Relaxed crystal structures

Na6MnO4 (P63mc), relaxed in r2SCAN:
{"group": "P6_3mc", "cell": {"a": 7.621, "c": 5.86}, "sites": [["O", "2b", "1/3", "2/3", 0], ["O", "6c", 0.1876, 0.8124, 0.4586], ["Mn", "2b", "1/3", "2/3", 0.3414], ["Na", "6c", 0.4617, 0.5383, 0.7363], ["Na", "6c", 0.1402, 0.8598, 0.0681]]}

Na3Li3ZnO4 (P63mc), relaxed in r2SCAN:
{"group": "P6_3mc", "cell": {"a": 6.948, "c": 5.634}, "sites": [["O", "2b", "1/3", "2/3", 0], ["O", "6c", 0.1728, 0.8272, 0.435], ["Zn", "2b", "1/3", "2/3", 0.3401], ["Na", "6c", 0.4673, 0.5327, 0.7253], ["Li", "6c", 0.1319, 0.8681, 0.0616]]}

Na3Li3BeO4 (P63mc), relaxed in r2SCAN:
{"group": "P6_3mc", "cell": {"a": 6.621, "c": 5.522}, "sites": [["O", "2b", "1/3", "2/3", 0], ["O", "6c", 0.1876, 0.8124, 0.3891], ["Be", "2b", "1/3", "2/3", 0.2928], ["Na", "6c", 0.4665, 0.5335, 0.6903], ["Li", "6c", 0.1408, 0.8592, 0.0252]]}

Li6BeO4 (Pmmn), relaxed in r2SCAN:
{"group": "Pmmn", "origin": 2, "cell": {"a": 6.269, "b": 6.331, "c": 4.497}, "sites": [["Li", "2a", 0.25, 0.25, 0.2046], ["Li", "2b", 0.25, 0.75, 0.7214], ["Li", "8g", 0.0313, 0.5227, 0.2473], ["Be", "2a", 0.25, 0.25, 0.7068], ["O", "4e", 0.25, 0.0329, 0.9321], ["O", "4f", 0.0335, 0.25, 0.493]]}
